Relaxed surfaces of Zn2TeCl3 (P21/c)

Miller indices refer to the conventional cell with roughly a = 7.1 Å, b = 9.0 Å, c = 11.4 Å, beta = 124.0°. A slab's termination, or an adsorbate's site, needn't be the most stable one. Unless it was free, the lattice is the bulk crystal's, which may come from another functional.

A (10-2) slab (24 Cl, 8 Te and 16 Zn atoms), relaxed in r2SCAN+rVV10 with the first 16 atoms held:
48
Lattice="9.1982 0 0 0 12.2821 0 0 0 24.0568" pbc="T T F"
Cl 4.571 2.86 10.492
Cl 0.029 9.001 10.492
Zn 0.827 4.128 10.689
Zn 3.772 10.269 10.689
Cl 2.202 5.917 10.832
Cl 2.397 12.058 10.832
Cl 7.907 4.838 11.327
Cl 5.891 10.979 11.327
Cl 1.291 3.036 12.73
Cl 3.308 9.177 12.73
Cl 6.996 1.957 13.224
Cl 6.801 8.098 13.224
Zn 8.371 3.745 13.367
Zn 5.426 9.886 13.367
Cl 4.628 5.013 13.565
Cl 9.17 11.154 13.565
Cl 3.015 4.667 7.559
Cl 1.584 10.808 7.559
Cl 6.584 3.705 7.767
Cl 7.214 9.846 7.767
Cl 4.624 0.502 8.002
Cl 9.173 6.643 8.002
Te 0.861 2.6 8.611
Te 3.738 8.741 8.611
Zn 4.826 4.783 8.791
Zn 8.971 10.924 8.791
Zn 6.23 1.8 8.977
Zn 7.568 7.941 8.977
Zn 3.016 1.412 9.348
Zn 1.583 7.553 9.348
Te 8.361 0.846 10.02
Te 5.436 6.987 10.02
Te 3.762 0.887 14.037
Te 0.837 7.028 14.037
Zn 7.615 0.32 14.709
Zn 6.182 6.461 14.709
Zn 2.969 6.074 15.08
Zn 1.63 12.215 15.08
Zn 4.372 3.091 15.265
Zn 0.227 9.232 15.265
Te 8.337 5.273 15.446
Te 5.46 11.414 15.446
Cl 0.025 1.231 16.055
Cl 4.574 7.372 16.055
Cl 2.615 4.169 16.29
Cl 1.984 10.31 16.29
Cl 6.183 3.207 16.498
Cl 7.614 9.348 16.498

A (10-1) slab (24 Cl, 8 Te and 16 Zn atoms), relaxed in r2SCAN+rVV10:
48
Lattice="9.1982 0 0 0 9.6619 0 0 0 28.3039" pbc="T T F"
Cl 0.082 9.66 7.023
Cl 7.121 2.597 8.374
Zn 7.637 0.322 8.645
Zn 1.608 9.571 8.71
Te 3.833 1.206 8.765
Cl 2.314 7.332 8.754
Te 5.509 8.651 8.787
Cl 7.792 6.021 9.204
Cl 1.309 3.857 9.264
Zn 0.78 6.075 9.623
Zn 8.254 3.73 9.875
Cl 0.049 0.224 10.4
Cl 4.6 4.84 10.759
Zn 3.74 1.105 11.292
Cl 5.81 1.319 12.411
Zn 3.049 4.547 12.43
Te 0.838 5.942 12.421
Cl 6.86 7.469 12.432
Cl 3.236 8.67 12.365
Te 8.24 3.792 12.46
Zn 6.118 5.295 12.465
Cl 2.347 2.393 12.563
Zn 5.319 8.862 13.228
Cl 4.512 5.145 14.125
Cl 9.111 0.206 14.179
Zn 0.72 6.151 15.075
Cl 6.946 2.958 15.741
Zn 1.519 0.056 15.839
Te 3.641 1.559 15.844
Zn 7.649 0.804 15.874
Cl 1.211 4.032 15.893
Cl 7.835 6.343 15.939
Cl 2.261 7.544 15.872
Te 5.437 9.071 15.883
Zn 8.339 4.247 17.012
Cl 0.001 0.512 17.545
Cl 4.648 5.127 17.904
Zn 3.655 1.621 18.429
Zn 5.379 8.938 18.681
Cl 5.908 1.495 19.04
Cl 3.193 8.992 19.1
Te 8.432 4.146 19.539
Te 0.91 6.362 19.517
Cl 6.913 7.681 19.55
Zn 6.207 5.442 19.594
Zn 3.038 5.029 19.659
Cl 2.522 2.755 19.93
Cl 4.682 5.353 21.281

A (11-2) slab (36 Cl, 12 Te and 24 Zn atoms), relaxed in r2SCAN+rVV10:
72
Lattice="11.6362 0 0 -4.6532 11.3665 0 0 0 30.7974" pbc="T T F"
Cl -3.914 10.483 7.449
Te -1.666 7.191 8.163
Cl -0.402 10.096 8.488
Zn -2.592 11.133 8.999
Cl 6.065 7.716 9.532
Cl 2.333 6.309 9.556
Te 2.958 2.091 9.742
Zn 0.047 6.437 9.876
Zn 8.314 7.901 9.975
Cl 2.831 10.008 10.248
Cl 5.778 4.299 10.51
Zn 0.575 10.281 10.529
Cl -0.515 4.368 10.729
Cl -2.951 9.928 10.961
Zn 2.717 7.912 11.151
Zn 1.255 3.102 11.402
Zn 5.988 6.368 11.415
Cl 0.316 8.123 11.641
Te 4.276 0.899 11.882
Cl 8.372 2.018 12.007
Cl 8.22 6.594 11.987
Zn 6.157 2.667 12.066
Te 5.572 9.851 12.899
Cl 0.351 1.603 12.972
Cl 2.396 4.346 13.037
Te 4.291 7.373 13.102
Zn 8.558 3.129 14.022
Cl 6.311 3.72 14.131
Cl 1.74 10.752 14.154
Te -1.454 5.105 14.39
Cl -1.954 9.391 14.377
Zn 1.503 2.815 14.587
Zn 7.399 9.344 14.683
Zn 4.01 10.844 14.682
Cl 1.144 7.413 15.207
Cl 3.32 1.669 15.295
Cl 6.857 7.261 15.502
Cl 9.032 1.517 15.59
Zn 1.514 9.452 16.115
Zn -1.875 10.952 16.115
Zn 8.674 6.115 16.21
Te -0.006 3.825 16.407
Cl -4.158 10.905 16.421
Cl 3.784 9.544 16.644
Cl 3.866 5.21 16.666
Zn 1.619 5.8 16.775
Te 5.886 1.557 17.695
Cl 7.781 4.584 17.76
Cl -1.81 7.327 17.825
Te -0.048 10.445 17.898
Zn 4.02 6.263 18.731
Cl 1.957 2.336 18.811
Cl 1.805 6.912 18.79
Te 5.901 8.031 18.915
Cl 9.861 0.806 19.157
Zn 4.188 2.562 19.383
Zn 8.921 5.828 19.395
Zn 7.46 1.018 19.647
Cl -3.162 10.369 19.837
Cl -0.944 4.562 20.068
Cl 4.399 4.631 20.287
Zn 4.948 10.016 20.268
Cl 2.692 10.288 20.549
Zn 1.863 1.029 20.823
Zn 10.13 2.493 20.921
Te 7.219 6.839 21.056
Cl 7.844 2.621 21.241
Cl 4.112 1.214 21.266
Zn -3.521 9.164 21.798
Cl 5.926 10.201 22.309
Te 0.207 1.739 22.634
Cl -2.198 9.813 23.348

A (010) slab (24 Cl, 8 Te and 16 Zn atoms), relaxed in r2SCAN+rVV10:
48
Lattice="7.127 0 0 -0.4703 9.6504 0 0 0 32.4612" pbc="T T F"
Cl -0.348 7.179 6.911
Cl 6.857 3.568 7.948
Zn 0.874 5.526 7.973
Te 3.336 5.755 8.208
Zn 6.577 8.138 8.925
Cl 4.953 9.588 9.525
Cl 1.191 9.489 9.569
Zn 5.914 3.956 10.004
Te 3.379 3.763 10.127
Cl -0.297 6.198 10.309
Zn -0.019 0.575 11.017
Cl 0.026 2.785 11.52
Cl 3.335 7.381 11.728
Zn 3.276 5.168 12.313
Cl 3.584 1.207 12.658
Te -0.407 8.716 13.124
Zn 2.175 8.734 13.111
Cl 4.998 4.769 13.85
Cl 1.611 4.989 13.919
Zn 4.498 1.078 14.786
Te -0.06 1.222 14.882
Cl 3.109 8.6 15.243
Zn 3.336 4.592 15.429
Cl 3.261 2.403 16.138
Cl 6.59 7.228 16.323
Zn 6.664 9.417 17.032
Cl 6.908 3.775 17.219
Te 3.268 6.047 17.579
Zn 0.699 5.903 17.675
Cl 5.409 0.164 18.543
Cl 1.2 9.594 18.611
Te 3.392 3.891 19.337
Zn 5.973 3.909 19.351
Cl -0.215 6.032 19.803
Zn 7.074 0.343 20.148
Cl 0.007 2.556 20.733
Cl 3.355 7.61 20.941
Zn 3.31 5.4 21.445
Cl 3.501 1.373 22.152
Te 6.707 8.588 22.334
Zn 2.115 8.781 22.457
Cl 4.99 4.663 22.892
Cl 1.624 4.763 22.937
Zn 3.248 3.313 23.536
Te 0.007 0.93 24.253
Zn 4.673 0.701 24.488
Cl 3.058 8.393 24.513
Cl 3.451 2.354 25.55

A (001) slab (24 Cl, 8 Te and 16 Zn atoms), relaxed in r2SCAN+rVV10:
48
Lattice="7.127 0 0 0 9.1982 0 0 0 33.3268" pbc="T T F"
Cl 3.795 7.024 7.216
Cl 3.915 3.416 8.449
Te 0.287 5.355 8.415
Zn 4.78 5.596 8.479
Cl 5.922 9.133 9.532
Zn 0.504 7.528 9.791
Cl 2.158 9.16 9.784
Zn 0.412 1.399 10.007
Zn 3.092 3.875 10.535
Te 0.499 3.821 10.731
Cl 4.039 5.952 10.789
Cl 4.249 2.386 11.821
Cl 0.375 6.959 12.04
Cl 0.653 1.233 13.081
Te 4.213 8.31 13.204
Zn 1.654 8.318 13.297
Zn 4.219 3.035 14.012
Cl 2.557 4.622 14.236
Cl 5.941 4.551 14.436
Zn 4.282 6.142 14.62
Zn 6.866 0.795 15.262
Te 4.31 0.848 15.401
Cl 0.723 7.905 15.428
Cl 0.995 2.203 16.498
Cl 4.215 6.803 16.829
Cl 4.487 3.306 17.898
Te 0.9 5.447 17.925
Zn 5.47 5.394 18.064
Zn 0.927 1.542 18.706
Cl 6.395 9.151 18.891
Cl 2.652 0.023 19.09
Zn 0.991 7.634 19.315
Zn 3.555 3.719 20.03
Te 0.996 3.711 20.122
Cl 4.556 5.832 20.246
Cl 4.834 2.359 21.287
Cl 0.961 6.985 21.506
Cl 1.17 1.353 22.538
Te 4.71 8.42 22.596
Zn 2.118 8.474 22.792
Zn 4.797 5.998 23.32
Zn 4.705 2.928 23.535
Cl 3.052 4.561 23.543
Cl 6.414 4.534 23.795
Zn 0.429 0.997 24.848
Te 4.923 0.755 24.912
Cl 1.295 8.016 24.878
Cl 1.415 2.425 26.111

A (10-2) slab (36 Cl, 12 Te and 24 Zn atoms), relaxed in r2SCAN+rVV10 with the first 28 atoms held:
72
Lattice="9.1982 0 0 0 12.2821 0 0 0 29.6567" pbc="T T F"
Cl 7.907 4.838 11.327
Cl 5.891 10.979 11.327
Cl 1.291 3.036 12.73
Cl 3.308 9.177 12.73
Cl 6.996 1.957 13.224
Cl 6.801 8.098 13.224
Zn 8.371 3.745 13.367
Zn 5.426 9.886 13.367
Cl 4.628 5.013 13.565
Cl 9.17 11.154 13.565
Te 3.723 0.892 14.204
Te 0.876 7.033 14.204
Zn 7.65 0.272 14.644
Zn 6.148 6.413 14.644
Zn 3.05 5.869 15.013
Zn 1.549 12.01 15.013
Te 8.322 5.249 15.453
Te 5.475 11.39 15.453
Cl 0.029 1.128 16.092
Cl 4.571 7.269 16.092
Zn 3.772 2.396 16.289
Zn 0.827 8.537 16.289
Cl 2.397 4.184 16.432
Cl 2.202 10.325 16.432
Cl 5.891 3.105 16.927
Cl 7.907 9.246 16.927
Cl 3.308 1.303 18.33
Cl 1.291 7.444 18.33
Cl 6.584 3.724 7.648
Cl 2.983 4.766 7.563
Cl 7.213 9.866 7.648
Cl 1.616 10.907 7.563
Cl 4.646 0.48 7.984
Cl 9.151 6.621 7.984
Te 0.893 2.611 8.588
Te 3.706 8.752 8.588
Zn 4.853 4.809 8.716
Zn 8.944 10.95 8.716
Zn 6.262 1.828 8.886
Zn 7.536 7.969 8.886
Zn 3.034 1.385 9.33
Zn 1.565 7.526 9.33
Te 8.368 0.864 9.977
Te 5.429 7.005 9.977
Cl 4.613 2.923 10.355
Cl 9.184 9.064 10.355
Zn 0.829 4.117 10.673
Zn 3.77 10.258 10.673
Cl 2.12 5.977 10.926
Cl 2.479 12.118 10.926
Cl 6.719 0.164 18.731
Cl 7.078 6.305 18.731
Zn 5.428 2.024 18.983
Zn 8.369 8.165 18.983
Cl 0.014 3.218 19.302
Cl 4.585 9.359 19.302
Te 3.769 5.277 19.68
Te 0.83 11.418 19.68
Zn 7.633 4.756 20.326
Zn 6.164 10.897 20.326
Zn 1.663 4.313 20.771
Zn 2.936 10.454 20.771
Zn 0.254 1.332 20.941
Zn 4.345 7.473 20.941
Te 5.492 3.53 21.068
Te 8.305 9.671 21.068
Cl 0.047 5.661 21.673
Cl 4.552 11.802 21.673
Cl 1.985 2.417 22.008
Cl 2.614 8.558 22.008
Cl 7.582 1.375 22.093
Cl 6.216 7.516 22.093
